Relaxed structures from a DFT study of these cases:
- a Si vacancy with added 2 H near the interface of HfO2/SiO2 on Si0.75Ge0.25(001) strained to Si
- a Si vacancy near the interface of HfO2/SiO2 on Si0.75Ge0.25(001) strained to Si

They can include metastable forms and reference structures, such as a clean host or a free molecule. Learned potentials proposed many of the starting structures, and made any amorphous part.

A periodic cell (Ge22H6Hf33O130Si99, charge -2), relaxed in r2SCAN:
290
Lattice="10.8885 0 0 0 10.8885 0 1.0626 -0.3853 38.1647" pbc="T T T"
O 2.835 2.771 0.041
O 8.306 8.138 0.091
Si 4.04 3.868 0.219
Si 9.469 9.276 0.2
Si 1.591 1.754 0.326
Si 1.993 7.065 0.297
Si 4.062 9.393 0.279
Si 7.199 6.989 0.401
Si 7.498 1.806 0.488
Si 9.137 3.576 0.481
Ge 2.821 0.061 1.539
Si 0.236 8.144 1.496
Si 8.507 0.053 1.635
Si 5.668 2.777 1.593
Si 3.062 5.51 1.636
Ge 5.584 8.189 1.629
Ge 8.297 5.396 1.728
Ge 0.063 2.761 1.761
Si 4.292 1.385 2.931
Ge 1.554 4.214 3.001
Si 9.801 6.797 2.962
Si 1.511 9.528 2.969
Ge 7.016 9.618 2.977
Si 6.904 4.091 3.123
Si 4.329 6.81 3.108
Si 9.762 1.297 3.172
Si 5.61 0.058 4.371
Ge 2.932 2.739 4.358
Si 8.332 2.715 4.421
Si 0.194 5.514 4.434
Si 2.904 8.206 4.367
Ge 8.398 8.163 4.357
Si 0.252 -0.04 4.472
Si 5.643 5.471 4.507
Si 1.586 1.374 5.802
Si 6.971 1.375 5.766
Si 4.251 4.113 5.791
Si 9.717 4.101 5.77
Si 7.029 6.825 5.821
Si 1.555 6.865 5.757
Si 9.731 9.531 5.786
Si 4.275 9.566 5.756
Si 11.072 2.729 7.141
Si 5.653 8.218 7.138
Ge 8.353 0.012 7.161
Si 2.964 0.052 7.173
Ge 5.602 2.728 7.157
Ge 2.892 5.493 7.165
Si 8.395 5.468 7.178
Ge 11.061 8.158 7.182
Si 1.502 4.106 8.525
Si 4.304 6.868 8.518
Si 4.302 1.362 8.604
Si 9.728 1.397 8.55
Ge 7.01 4.104 8.565
Si 9.706 6.805 8.606
Si 6.981 9.541 8.569
Ge 1.561 9.582 8.557
Si 11.032 0.019 9.934
Si 2.904 2.793 9.86
Si 5.628 5.521 9.888
Si 5.735 0.061 9.974
Ge 8.274 2.617 10.015
Si 11.064 5.439 9.957
Ge 2.955 8.194 9.976
Si 8.35 8.199 9.953
Si 1.57 1.393 11.165
Si 4.207 4.231 11.221
Si 9.662 4.081 11.271
Si 1.517 6.828 11.33
Si 6.967 6.839 11.293
Si 4.367 9.601 11.293
Si 9.669 9.57 11.381
Si 6.805 1.445 11.549
H 5.053 3.336 12.045
Ge 3.025 0.174 12.579
Ge 11.052 2.669 12.552
Ge 8.314 5.458 12.688
Si 2.942 5.554 12.687
Si 11.071 8.2 12.706
Si 8.27 0.025 12.767
Ge 5.674 8.212 12.753
H 6.133 3.148 13.737
Ge 1.623 4.023 13.89
Si 1.662 9.606 13.863
Si 4.492 1.398 14.037
Si 9.755 1.308 14.057
Si 9.737 6.815 14.084
Si 4.233 6.894 14.171
Si 7.075 4.173 14.296
Ge 7.024 9.559 14.359
Si 2.734 2.4 15.201
Si 10.986 5.196 15.226
Si 0.556 0.18 15.291
Si 3.257 8.744 15.341
Si 8.796 2.988 15.363
Si 4.997 10.425 15.397
Si 5.86 5.808 15.479
Si 8.25 7.866 15.617
O 1.545 1.397 15.763
O 9.943 4.069 15.886
O 7.008 6.867 15.97
H 0.852 5.864 16.315
O 3.103 3.261 16.561
O 8.248 2.186 16.697
O 11.195 10.245 16.714
H 5.269 -0.136 16.834
O 2.465 8.614 16.828
O 5.106 5.441 16.893
O 8.929 8.088 17.122
Si 1.282 9.351 17.664
Si 2.62 3.353 18.086
O 6.503 3.565 18.051
Si 7.883 2.725 18.165
O 1.096 3.956 18.242
O 10.059 5.908 18.168
Si 5.318 4.648 18.262
Si 9.804 7.5 18.346
O 11.228 8.258 18.415
O 9.238 3.473 18.709
O 2.705 1.888 18.752
O 3.842 4.191 18.793
Si 10.533 4.483 18.79
O 1.974 10.243 18.843
O 7.455 1.521 19.143
O 5.94 5.564 19.461
Si 2.078 0.738 19.665
O 9.011 7.718 19.793
O 0.578 1.266 20.045
O 6.677 10.069 20.139
Si 7.541 0.546 20.404
O 10.756 4.736 20.376
O 9.134 0.244 20.601
O 2.928 0.559 21.035
Si 6.38 5.169 20.961
Si 10.401 1.022 21.202
O 7.828 4.528 21.259
Si 9.198 7.971 21.378
Hf 6.002 8.781 21.442
O 5.284 4.133 21.604
O 6.367 6.639 21.678
O 7.088 1.2 21.806
O 3.252 5.742 21.827
O 10.353 8.943 21.765
Hf 9.73 4.455 21.956
O 10.036 2.403 22.055
O 4.15 8.217 22.053
O 9.332 6.566 22.248
O 7.848 8.542 22.203
O 2.84 3.131 22.326
Si 3.886 4.346 22.349
O 1.549 7.684 22.308
O 11.055 0.271 22.489
Si 3.012 7.17 22.528
O 5.417 10.243 22.723
Hf 3.141 1.021 22.935
O 11.286 4.799 23.303
Hf 0.693 9.225 23.28
O 2.587 9.941 23.444
Hf 7.575 6.609 23.478
Hf 6.585 0.829 23.682
O 4.908 1.936 23.721
O 1.586 1.8 23.896
O 3.839 4.575 24.011
O 6.46 4.985 23.982
Hf 10.431 1.529 24.1
O 8.852 4.85 24.115
O 8.408 1.968 24.163
O 3.339 7.186 24.204
O 5.877 7.589 24.207
Hf 1.84 3.812 24.327
Hf 4.442 9.174 24.27
O 11.455 7.819 24.815
Hf 10.421 6.022 24.878
O 8.718 7.44 24.937
O 10.63 10.591 24.886
O 6.211 10.127 25.048
Hf 5.034 5.907 25.142
O 3.713 0.323 25.21
Hf 7.498 3.59 25.164
O 10.99 3.058 25.412
O 1.37 5.469 25.619
O 6.573 1.657 25.696
Hf 4.527 2.185 25.848
O 2.703 3.003 26.063
O 5.582 3.999 26.101
Hf 2.148 7.305 26.162
O 3.709 8.755 26.18
O 6.69 6.263 26.482
O 3.749 6.009 26.665
O 8.592 9.762 26.674
O 9.785 5.988 26.758
Hf 6.796 -0.253 26.907
Hf 8.289 7.58 26.928
Hf 10.512 10.406 26.937
O 1.449 0.762 27.006
O 1.273 9.109 27.02
Hf 3.021 10.463 27.047
O 7.991 3.746 27.058
O 9.918 1.44 27.189
Hf 0.932 2.701 27.305
O 4.696 0.889 27.503
O 6.495 8.799 27.711
Hf 6.501 4.904 28.043
O 1.934 6.892 28.224
O 9.966 7.94 28.167
O 7.263 1.123 28.345
O 10.382 3.903 28.351
Hf 8.869 2.485 28.525
O 2.226 3.784 28.474
O 4.885 3.686 28.636
Hf 3.376 5.459 28.648
O 8.018 6.16 28.7
Hf 9.949 5.845 28.892
O 5.216 6.386 29.001
O 2.761 9.709 29.019
O 10.61 10.324 29.026
Hf 0.826 8.501 29.126
Hf 5.585 1.874 29.338
O 0.914 1.857 29.501
O 7.288 3.458 29.55
Hf 5.757 8.32 29.535
O 5.402 10.477 29.807
O 3.717 1.497 30.038
Hf 2.348 2.96 30.348
O 11.056 6.927 30.262
O 9.269 1.871 30.422
O 2.888 5.107 30.534
O 7.372 8.193 30.516
Hf 10.889 0.479 30.733
Hf 3.599 10.354 30.667
O 9.527 4.654 30.882
O 4.394 8.462 31.038
O 0.906 9.349 31.038
O 5.838 2.497 31.381
Hf 7.915 3.232 31.539
O 1.937 0.843 31.746
O 1.041 3.672 31.802
Si 10.562 4.489 32.102
Si 7.699 8.391 32.085
O 3.489 3.368 32.217
O 7.06 4.921 32.211
O 9.159 7.829 32.348
Hf 11.152 7.857 32.293
O 9.867 0.084 32.424
O 2.378 7.2 32.407
O 7.451 9.939 32.455
Hf 2.497 5.17 32.61
Si 4.822 2.59 32.659
O 7.789 1.691 32.766
O 11.221 5.799 32.767
O 3.199 9.825 32.847
O 6.487 7.579 32.9
O 4.252 1.102 33.019
Si 8.394 0.235 33.068
Si 2.737 0.464 33.136
O 4.712 5.932 33.081
Hf 4.039 7.938 33.109
O 9.736 3.575 33.198
Si 6.361 5.925 33.233
O 5.431 3.308 33.989
O 11.178 8.717 34.076
O 1.91 0.77 34.45
O 2.43 5.182 34.568
O 7.172 5.824 34.642
O 8.244 0.053 34.688
Si 9.961 3.423 34.865
O 3.4 7.593 34.959
O 11.492 2.873 35.183
O 3.471 2.534 35.449
O 8.765 2.494 35.388
O 9.621 4.905 35.396
O 9.242 7.459 35.37
Si 5.098 2.79 35.523
Si 10.739 8.131 35.512
O 6.175 1.552 35.645
Si 1.941 1.952 35.576
Si 8.473 6.051 35.608
Si 2.424 6.432 35.596
Si 7.788 1.226 35.707
O 11.801 6.959 35.848
O 5.433 3.788 36.763
O 10.806 9.202 36.755
O 1.846 1.264 37.031
O 2.828 5.862 37.06
O 7.858 5.978 37.102
O 8.119 0.762 37.202
H 5.773 9.577 37.23
H 10.689 3.613 37.317
O 4.015 7.906 37.951

A periodic cell (Ge22H6Hf33O130Si99, charge -1, net moment 1 μB), relaxed in r2SCAN:
290
Lattice="10.8885 0 0 0 10.8885 0 1.0626 -0.3853 38.1647" pbc="T T T"
O 2.853 2.769 0.06
O 8.324 8.136 0.109
Si 4.058 3.868 0.223
Si 9.486 9.275 0.202
Si 1.608 1.752 0.331
Si 2.012 7.065 0.298
Si 4.085 9.391 0.282
Si 7.217 6.985 0.405
Si 7.514 1.805 0.489
Si 9.156 3.574 0.486
Ge 2.844 0.061 1.543
Si 0.257 8.145 1.499
Si 8.526 0.055 1.637
Si 5.689 2.779 1.601
Si 3.081 5.511 1.639
Ge 5.603 8.186 1.634
Ge 8.319 5.395 1.733
Ge 0.082 2.761 1.767
Si 4.312 1.384 2.938
Ge 1.573 4.216 3.004
Si 9.825 6.796 2.964
Si 1.535 9.526 2.971
Ge 7.035 9.618 2.976
Si 6.929 4.09 3.128
Si 4.349 6.808 3.112
Si 9.781 1.296 3.175
Si 5.632 0.054 4.376
Ge 2.951 2.742 4.362
Si 8.361 2.719 4.428
Si 0.219 5.517 4.441
Si 2.926 8.204 4.373
Ge 8.421 8.165 4.352
Si 0.275 -0.041 4.47
Si 5.664 5.466 4.508
Si 1.604 1.373 5.802
Si 6.998 1.375 5.763
Si 4.274 4.11 5.796
Si 9.748 4.103 5.781
Si 7.056 6.822 5.81
Si 1.585 6.859 5.768
Si 9.763 9.524 5.78
Si 4.298 9.563 5.764
Ge 8.387 0.012 7.146
Si 5.669 8.188 7.134
Si 2.977 0.052 7.172
Si 0.235 2.746 7.155
Ge 5.63 2.723 7.156
Ge 2.923 5.487 7.181
Si 8.423 5.48 7.175
Ge 11.087 8.154 7.186
Si 9.778 1.387 8.532
Si 4.337 6.841 8.548
Si 7.034 9.499 8.522
Si 4.304 1.376 8.595
Si 1.565 4.102 8.569
Ge 7.012 4.135 8.55
Si 9.742 6.799 8.613
Ge 1.586 9.576 8.562
Si 5.705 -0.033 9.869
Si 11.075 0.029 9.943
Ge 8.389 2.711 9.94
Si 3.001 2.826 9.939
Si 11.106 5.444 9.972
Si 5.649 5.496 9.954
Ge 2.973 8.177 9.979
Si 8.381 8.194 9.953
Si 1.604 1.421 11.172
Si 7.03 1.271 11.278
Si 9.699 4.126 11.316
Si 7.016 6.836 11.304
Si 4.4 9.561 11.301
Si 4.354 4.171 11.371
Si 1.557 6.819 11.355
Si 9.699 9.574 11.37
H 6.059 2.166 11.953
Ge 3.04 0.142 12.548
Ge 11.056 2.657 12.566
Si 2.991 5.532 12.714
Ge 8.306 5.458 12.744
Si 11.099 8.217 12.715
Si 8.31 0.006 12.819
Ge 5.681 8.171 12.768
H 5.38 2.161 13.866
Ge 1.57 4.073 13.898
Si 1.669 9.638 13.889
Si 6.846 4.053 14.043
Si 9.716 1.366 14.094
Si 9.737 6.868 14.082
Si 4.249 6.867 14.215
Si 4.265 1.239 14.284
Ge 7.008 9.531 14.366
Si 10.909 5.225 15.233
Si 0.504 0.2 15.307
Si 2.595 2.494 15.286
Si 8.616 3.084 15.277
Si 5.92 5.718 15.436
Si 3.225 8.698 15.37
Si 5.017 10.299 15.527
Si 8.245 7.853 15.636
O 1.462 1.431 15.816
O 9.804 4.126 15.814
O 7.029 6.821 15.951
H 0.789 5.827 16.347
O 8.076 2.306 16.631
O 3.028 3.334 16.612
O 11.157 10.221 16.697
O 2.41 8.572 16.835
O 5.179 5.332 16.86
H 5.289 10.634 16.956
O 8.894 8.113 17.142
Si 1.246 9.349 17.669
Si 2.567 3.417 18.148
Si 7.834 2.717 18.163
O 10.004 5.93 18.181
O 6.413 3.49 18.252
O 1.037 3.99 18.266
Si 5.295 4.654 18.299
Si 9.762 7.521 18.375
O 11.188 8.282 18.444
O 9.195 3.477 18.673
O 2.673 1.943 18.791
O 3.788 4.277 18.819
Si 10.467 4.503 18.807
O 1.969 10.281 18.791
O 7.54 1.419 19.068
O 5.917 5.621 19.459
Si 2.047 0.754 19.66
O 8.974 7.741 19.817
O 11.42 1.242 20.029
O 6.659 10.052 20.138
Si 7.529 0.528 20.394
O 10.694 4.746 20.388
O 9.107 0.212 20.675
O 2.893 0.55 21.025
Si 6.365 5.186 20.953
Si 10.385 1.01 21.218
O 7.808 4.53 21.246
Si 9.174 7.981 21.405
Hf 5.988 8.775 21.451
O 5.266 4.148 21.586
O 6.362 6.645 21.691
O 7.029 1.226 21.763
O 3.229 5.745 21.827
O 10.337 8.943 21.791
Hf 9.693 4.449 21.982
O 10.03 2.4 22.061
O 4.14 8.215 22.066
O 7.829 8.556 22.232
O 2.828 3.13 22.315
Si 3.87 4.349 22.34
O 9.306 6.569 22.259
O 1.537 7.689 22.316
O 11.074 0.276 22.496
Si 2.998 7.17 22.536
O 5.393 10.252 22.72
Hf 3.119 1.018 22.922
O 11.272 4.799 23.308
Hf 0.686 9.225 23.294
Hf 7.561 6.614 23.497
O 2.583 9.943 23.453
Hf 6.563 0.842 23.655
O 4.878 1.932 23.722
O 1.585 1.806 23.904
O 3.828 4.576 24.003
O 6.451 4.981 23.984
Hf 10.427 1.531 24.109
O 8.396 1.965 24.149
O 8.842 4.849 24.122
O 3.328 7.184 24.212
O 5.864 7.59 24.223
Hf 1.831 3.818 24.328
Hf 4.435 9.176 24.276
O 11.449 7.818 24.827
Hf 10.414 6.022 24.886
O 8.714 7.439 24.949
O 10.624 10.593 24.891
O 6.213 10.138 25.032
Hf 5.022 5.899 25.145
O 3.707 0.318 25.224
Hf 7.489 3.586 25.17
O 10.985 3.057 25.418
O 1.364 5.467 25.625
O 6.564 1.658 25.682
Hf 4.524 2.178 25.859
O 2.704 3.001 26.059
O 5.573 3.991 26.099
Hf 2.145 7.303 26.168
O 3.704 8.756 26.185
O 6.688 6.254 26.486
O 3.744 6.004 26.669
O 8.595 9.755 26.676
O 9.778 5.982 26.765
Hf 6.812 -0.254 26.893
Hf 8.286 7.57 26.938
Hf 10.514 10.405 26.944
O 1.447 0.76 27.008
O 1.272 9.107 27.028
O 7.984 3.74 27.063
Hf 3.014 10.459 27.059
O 9.915 1.436 27.191
Hf 0.931 2.701 27.311
O 4.681 0.887 27.507
O 6.478 8.813 27.706
Hf 6.499 4.9 28.051
O 1.934 6.89 28.23
O 9.963 7.932 28.176
O 7.254 1.122 28.335
O 10.38 3.898 28.355
Hf 8.867 2.48 28.531
O 2.228 3.78 28.477
O 4.891 3.667 28.631
Hf 3.372 5.458 28.654
O 8.014 6.155 28.708
Hf 9.947 5.84 28.904
O 5.215 6.383 29.004
O 2.765 9.705 29.025
O 10.61 10.32 29.03
Hf 0.824 8.497 29.134
Hf 5.587 1.866 29.355
O 0.915 1.854 29.505
Hf 5.755 8.322 29.539
O 7.291 3.452 29.558
O 5.402 10.478 29.818
O 3.717 1.494 30.048
O 11.059 6.922 30.268
O 9.268 1.863 30.425
Hf 2.348 2.957 30.355
O 2.891 5.1 30.539
O 7.373 8.196 30.515
Hf 10.891 0.475 30.739
Hf 3.597 10.351 30.677
O 9.531 4.649 30.888
O 4.396 8.46 31.042
O 0.909 9.346 31.042
O 5.842 2.489 31.39
Hf 7.92 3.228 31.548
O 1.938 0.84 31.756
O 1.046 3.67 31.809
Si 10.567 4.486 32.109
Si 7.702 8.39 32.086
O 3.494 3.365 32.224
O 7.064 4.915 32.22
O 9.163 7.827 32.349
Hf 11.156 7.853 32.298
O 9.872 0.08 32.43
O 2.384 7.196 32.412
O 7.455 9.937 32.461
Hf 2.503 5.167 32.617
Si 4.825 2.585 32.667
O 7.795 1.689 32.778
O 11.225 5.797 32.775
O 6.492 7.576 32.901
O 3.201 9.821 32.854
O 4.253 1.099 33.03
Si 8.399 0.231 33.075
Si 2.739 0.46 33.145
O 4.717 5.928 33.091
Hf 4.045 7.935 33.114
O 9.743 3.571 33.205
Si 6.367 5.923 33.239
O 5.436 3.304 33.996
O 11.187 8.711 34.083
O 1.917 0.767 34.462
O 2.433 5.178 34.576
O 7.18 5.826 34.649
O 8.252 0.048 34.697
Si 9.969 3.42 34.871
O 3.407 7.591 34.966
O 11.499 2.871 35.196
O 8.776 2.491 35.401
O 9.63 4.901 35.405
O 9.252 7.457 35.382
O 3.48 2.532 35.464
Si 5.108 2.786 35.529
Si 10.749 8.127 35.518
Si 1.949 1.95 35.584
Si 8.482 6.049 35.612
Si 2.432 6.43 35.601
Si 7.797 1.223 35.712
O 6.184 1.549 35.658
O 11.81 6.958 35.865
O 5.445 3.786 36.771
O 10.817 9.202 36.761
O 1.859 1.263 37.044
O 2.842 5.861 37.066
O 7.871 5.975 37.111
O 8.129 0.759 37.209
H 5.8 9.576 37.237
H 10.711 3.618 37.327
O 4.036 7.907 37.96

A periodic cell (Ge22H6Hf33O130Si99, charge -1, net moment 1 μB), relaxed in r2SCAN:
290
Lattice="10.8885 0 0 0 10.8885 0 1.0626 -0.3853 38.1647" pbc="T T T"
O 2.838 2.781 0.059
O 8.309 8.148 0.107
Si 4.045 3.876 0.22
Si 9.473 9.284 0.199
Si 1.594 1.762 0.33
Si 1.998 7.073 0.298
Si 4.068 9.402 0.281
Si 7.204 6.995 0.402
Si 7.502 1.815 0.49
Si 9.142 3.585 0.486
Ge 2.827 0.071 1.543
Si 0.241 8.155 1.497
Si 8.513 0.064 1.636
Si 5.673 2.789 1.6
Si 3.069 5.52 1.638
Ge 5.588 8.196 1.63
Ge 8.303 5.406 1.733
Ge 0.068 2.77 1.765
Si 4.295 1.396 2.937
Ge 1.557 4.227 3
Si 9.807 6.809 2.963
Si 1.515 9.538 2.97
Ge 7.019 9.629 2.974
Si 6.908 4.106 3.127
Si 4.333 6.821 3.11
Si 9.764 1.309 3.174
Si 5.614 0.064 4.373
Si 8.335 2.729 4.42
Ge 2.934 2.753 4.36
Si 0.201 5.527 4.434
Si 2.907 8.216 4.367
Ge 8.404 8.178 4.354
Si 0.256 -0.029 4.472
Si 5.649 5.486 4.512
Si 1.587 1.385 5.803
Si 6.979 1.384 5.763
Si 4.258 4.123 5.791
Si 9.72 4.116 5.766
Si 7.038 6.845 5.821
Si 1.563 6.874 5.76
Si 9.741 9.539 5.786
Si 4.28 9.572 5.758
Si 11.076 2.749 7.137
Si 5.656 8.225 7.146
Ge 8.359 0.022 7.157
Si 2.963 0.057 7.169
Ge 5.612 2.734 7.153
Ge 2.903 5.502 7.165
Si 8.409 5.492 7.173
Ge 11.068 8.167 7.185
Si 9.743 1.398 8.543
Si 1.501 4.127 8.52
Ge 7.004 4.138 8.545
Si 4.316 6.867 8.529
Si 4.29 1.382 8.589
Si 9.714 6.822 8.614
Si 7 9.549 8.567
Ge 1.565 9.59 8.561
Si 2.895 2.806 9.847
Si 11.04 0.027 9.945
Si 5.641 5.526 9.912
Si 5.705 0.056 9.95
Ge 8.358 2.725 9.974
Si 11.087 5.466 9.962
Ge 2.966 8.199 9.973
Si 8.35 8.204 9.966
Si 1.574 1.412 11.168
Si 4.226 4.191 11.216
Si 9.701 4.14 11.313
Si 1.555 6.829 11.344
Si 7.003 6.823 11.318
Si 4.396 9.574 11.303
Si 7.017 1.361 11.399
Si 9.681 9.57 11.383
H 5.08 3.25 11.99
Ge 3.013 0.13 12.543
Ge 11.049 2.663 12.566
Si 2.982 5.535 12.702
Si 11.094 8.204 12.715
Si 8.316 0.018 12.841
Ge 8.307 5.442 12.756
Ge 5.681 8.179 12.769
H 5.412 2.081 13.762
Ge 1.59 4.06 13.89
Si 1.676 9.605 13.887
Si 9.748 1.356 14.113
Si 6.944 3.969 14.077
Si 9.752 6.842 14.088
Si 4.283 1.216 14.246
Si 4.28 6.834 14.206
Ge 7.027 9.518 14.373
Si 0.536 0.18 15.305
Si 2.632 2.481 15.271
Si 8.704 3.082 15.326
Si 10.963 5.224 15.251
Si 5.958 5.662 15.42
Si 3.245 8.669 15.364
Si 5.027 10.285 15.511
Si 8.26 7.829 15.636
O 1.515 1.402 15.797
O 9.906 4.104 15.876
O 7.047 6.787 15.934
H 0.858 5.858 16.337
O 3.047 3.319 16.603
O 8.155 2.283 16.665
O 11.182 10.219 16.704
O 5.209 5.294 16.846
O 2.428 8.558 16.829
H 5.275 10.639 16.94
O 8.903 8.09 17.144
Si 1.267 9.336 17.67
Si 2.595 3.398 18.143
Si 7.877 2.703 18.185
O 10.032 5.918 18.183
O 6.457 3.477 18.25
O 1.071 3.984 18.276
Si 5.328 4.632 18.291
Si 9.78 7.507 18.375
O 11.204 8.271 18.44
O 9.229 3.467 18.712
O 2.691 1.923 18.781
O 3.823 4.247 18.811
Si 10.501 4.496 18.817
O 1.993 10.26 18.797
O 7.565 1.407 19.084
O 5.938 5.606 19.452
Si 2.066 0.739 19.658
O 8.994 7.729 19.819
O 11.438 1.225 20.025
O 6.675 10.041 20.144
Si 7.548 0.513 20.406
O 10.729 4.752 20.398
O 9.126 0.196 20.688
Si 6.379 5.176 20.95
O 2.911 0.543 21.025
Si 10.406 0.999 21.218
O 7.823 4.524 21.248
Si 9.189 7.972 21.407
Hf 5.999 8.765 21.455
O 5.278 4.14 21.585
O 6.372 6.636 21.687
O 7.046 1.214 21.771
O 3.242 5.737 21.827
O 10.348 8.937 21.796
Hf 9.711 4.442 21.978
O 10.047 2.391 22.058
O 4.149 8.208 22.065
O 7.842 8.543 22.232
O 2.84 3.122 22.315
Si 3.883 4.341 22.339
O 9.322 6.56 22.262
O 1.547 7.68 22.318
O 11.099 0.27 22.496
Si 3.009 7.162 22.537
O 5.405 10.243 22.724
Hf 3.129 1.012 22.923
O 11.284 4.792 23.311
Hf 0.699 9.219 23.297
Hf 7.572 6.604 23.494
O 2.596 9.935 23.455
Hf 6.573 0.833 23.661
O 4.888 1.924 23.723
O 1.598 1.802 23.909
O 3.839 4.568 24.003
O 6.461 4.974 23.986
Hf 10.44 1.526 24.107
O 8.853 4.841 24.122
O 8.408 1.958 24.151
O 3.339 7.176 24.213
O 5.874 7.582 24.219
Hf 1.843 3.814 24.331
Hf 4.445 9.168 24.278
O 11.458 7.812 24.83
Hf 10.423 6.016 24.887
O 8.722 7.432 24.949
O 10.632 10.589 24.891
O 6.221 10.131 25.038
Hf 5.031 5.893 25.145
O 3.715 0.314 25.226
Hf 7.5 3.58 25.17
O 10.993 3.051 25.419
O 1.372 5.461 25.627
O 6.573 1.652 25.685
Hf 4.533 2.174 25.86
O 2.714 2.997 26.062
O 5.583 3.986 26.101
Hf 2.153 7.297 26.17
O 3.712 8.751 26.186
O 6.693 6.252 26.487
O 3.753 5.999 26.67
O 8.602 9.75 26.677
O 9.785 5.978 26.766
Hf 6.82 -0.258 26.897
Hf 8.293 7.566 26.938
Hf 10.521 10.402 26.944
O 1.453 0.756 27.009
O 1.279 9.103 27.028
O 7.991 3.737 27.064
Hf 3.021 10.455 27.059
O 9.92 1.432 27.193
Hf 0.937 2.697 27.312
O 4.687 0.884 27.509
O 6.484 8.81 27.709
Hf 6.505 4.897 28.05
O 1.942 6.887 28.231
O 9.97 7.928 28.175
O 7.259 1.118 28.338
O 10.386 3.895 28.357
Hf 8.873 2.477 28.532
O 2.233 3.777 28.479
O 4.896 3.666 28.63
Hf 3.379 5.454 28.655
O 8.02 6.153 28.707
Hf 9.953 5.837 28.904
O 5.22 6.38 29.006
O 2.77 9.702 29.026
O 10.614 10.316 29.03
Hf 0.83 8.494 29.134
Hf 5.591 1.864 29.355
O 0.918 1.85 29.505
Hf 5.758 8.32 29.54
O 7.294 3.449 29.558
O 5.405 10.477 29.82
O 3.72 1.493 30.049
O 11.063 6.919 30.269
O 9.271 1.862 30.428
Hf 2.349 2.954 30.356
O 2.894 5.098 30.54
O 7.376 8.196 30.516
Hf 10.893 0.473 30.74
Hf 3.601 10.351 30.678
O 9.532 4.649 30.887
O 4.398 8.459 31.043
O 0.911 9.344 31.043
O 5.843 2.489 31.391
Hf 7.921 3.227 31.548
O 1.94 0.839 31.755
O 1.045 3.669 31.809
Si 10.567 4.487 32.108
Si 7.703 8.389 32.086
O 3.493 3.364 32.225
O 7.064 4.914 32.218
O 9.163 7.824 32.349
Hf 11.156 7.852 32.298
O 9.873 0.078 32.432
O 2.384 7.196 32.412
O 7.456 9.935 32.464
Hf 2.503 5.167 32.617
Si 4.825 2.585 32.667
O 7.796 1.688 32.777
O 11.225 5.796 32.775
O 6.491 7.574 32.9
O 3.202 9.821 32.855
O 4.254 1.099 33.032
Si 8.399 0.23 33.077
Si 2.74 0.46 33.145
O 4.715 5.927 33.09
Hf 4.045 7.935 33.114
O 9.74 3.572 33.204
Si 6.365 5.921 33.237
O 5.434 3.306 33.996
O 11.184 8.714 34.081
O 1.914 0.768 34.46
O 2.431 5.18 34.577
O 7.176 5.825 34.648
O 8.249 0.051 34.699
Si 9.965 3.423 34.87
O 3.405 7.592 34.966
O 11.495 2.874 35.194
O 8.771 2.494 35.4
O 9.626 4.904 35.404
O 9.248 7.46 35.38
O 3.475 2.534 35.462
Si 5.103 2.789 35.528
Si 10.745 8.131 35.516
Si 1.944 1.953 35.581
Si 8.478 6.051 35.61
Si 2.428 6.433 35.6
Si 7.792 1.226 35.711
O 6.179 1.552 35.657
O 11.807 6.963 35.864
O 5.437 3.79 36.769
O 10.809 9.207 36.758
O 1.849 1.268 37.042
O 2.835 5.866 37.067
O 7.864 5.98 37.108
O 8.12 0.766 37.211
H 5.78 9.589 37.235
H 10.696 3.628 37.326
O 4.018 7.918 37.96
